Relaxed structures: In0.5625Al0.1875Ga0.25As0.8125P0.1875/In0.625Ga0.375As on InP(001)

Each layer is strained to the substrate's lattice, and an alloy is one quasirandom cell.

Bulk In0.5625Al0.1875Ga0.25As0.8125P0.1875, strained in its (001) plane (3 Al, 13 As, 4 Ga, 9 In and 3 P atoms), relaxed in r2SCAN+rVV10:
32
Lattice="8.3226 0 0 0 8.3226 0 0 0 11.6507" pbc="T T T"
In 4.14 4.224 0.731
In 0.022 4.269 0.662
In 0.02 8.23 0.665
Al 4.143 8.262 0.72
As 6.154 8.298 2.106
As 6.269 4.168 2.226
As 2.168 8.204 2.197
As 2.054 4.275 2.315
In 2.068 2.043 3.719
In 6.254 2.034 3.726
Ga 2.064 6.278 3.73
In 6.259 6.274 3.729
P 0.101 6.355 5.087
P 0.002 1.968 5.217
As 4.068 6.253 5.179
As 4.158 2.087 5.324
In 0.019 4.205 6.51
Al 0.023 8.277 6.497
Ga 4.143 4.231 6.599
Al 4.146 8.274 6.594
As 2.06 8.219 7.908
As 6.266 8.204 7.877
As 2.162 4.259 8.027
As 6.16 4.268 7.995
In 2.11 2.041 9.406
In 6.205 2.039 9.4
Ga 2.057 6.278 9.425
Ga 6.265 6.276 9.417
P 0 6.25 10.696
As 4.16 6.348 10.808
As 0.005 2.088 10.9
As 4.146 1.976 11.021

A superlattice of the two layers (4 Al, 43 As, 12 Ga, 32 In and 5 P atoms), relaxed in r2SCAN:
96
Lattice="8.3226 0 0 0 8.3226 0 0 0 35.3759" pbc="T T T"
In 0.039 8.309 0.744
In 0.042 4.171 0.798
In 4.123 4.175 0.839
Al 4.128 8.307 0.789
As 6.153 0.02 2.154
As 6.261 4.139 2.307
As 2.174 8.239 2.28
As 2.063 4.252 2.432
In 6.263 6.288 3.747
In 2.079 2.038 3.831
In 6.245 2.029 3.821
Ga 2.065 6.291 3.785
P 0.095 6.362 5.121
As 4.08 6.262 5.212
P 8.321 1.971 5.286
As 4.165 2.091 5.412
In 0.018 4.217 6.55
Al 0.021 8.275 6.533
Ga 4.149 4.248 6.643
Al 4.151 8.269 6.635
As 2.061 8.216 7.922
As 6.27 8.202 7.897
As 6.164 4.272 8.029
As 2.164 4.264 8.055
In 2.113 2.034 9.415
In 6.206 2.032 9.412
Ga 2.058 6.287 9.434
Ga 6.269 6.285 9.427
P 0.002 6.264 10.686
As 4.163 6.363 10.795
As 0.006 2.072 10.9
As 4.149 1.961 11.022
In 4.145 4.231 12.33
In 0.022 4.275 12.266
In 0.022 8.221 12.324
Al 4.148 8.252 12.376
As 6.269 4.186 13.806
As 2.173 8.183 13.844
As 6.156 8.277 13.765
As 2.059 4.284 13.884
In 2.064 2.068 15.277
In 6.261 2.065 15.3
Ga 2.069 6.236 15.35
In 6.26 6.238 15.374
P 0.117 6.258 16.702
P 0.011 2.054 16.753
As 4.151 2.16 16.842
As 4.057 6.157 16.806
In 0.038 4.168 18.169
Ga 4.129 4.167 18.237
In 0.041 8.305 18.214
In 4.13 8.31 18.296
As 6.155 4.182 19.606
As 2.174 4.155 19.701
As 6.27 8.308 19.758
As 2.06 0.003 19.853
In 6.215 2.13 21.227
In 2.111 2.126 21.341
In 2.112 6.194 21.333
In 6.214 6.196 21.261
As 8.282 2.192 22.807
As 8.293 6.133 22.816
As 4.208 2.08 22.9
As 4.197 6.242 22.91
Ga 4.2 4.16 24.238
Ga 8.271 4.161 24.24
Ga 4.21 0.002 24.259
In 8.271 0.003 24.25
As 2.075 4.16 25.489
As 2.185 0.001 25.608
As 6.232 4.162 25.669
As 6.133 0 25.791
In 2.111 2.125 27.096
Ga 6.201 2.124 27.096
In 2.112 6.198 27.097
Ga 6.2 6.199 27.098
As 8.217 2.094 28.479
As 8.216 6.228 28.485
As 4.259 2.199 28.589
As 4.26 6.126 28.596
In 4.208 0.004 30.017
In 8.267 0.003 30.025
Ga 4.217 4.158 30.061
In 8.279 4.158 30.071
As 2.081 0.001 31.505
As 2.197 4.161 31.458
As 6.232 0.014 31.629
As 6.131 4.149 31.578
In 2.127 2.088 33.054
In 2.128 6.235 33.054
In 6.193 6.234 33.138
In 6.188 2.089 33.183
As 0.042 2.107 34.605
As 0.024 6.216 34.579
As 4.133 6.329 34.728
As 4.105 1.993 34.76
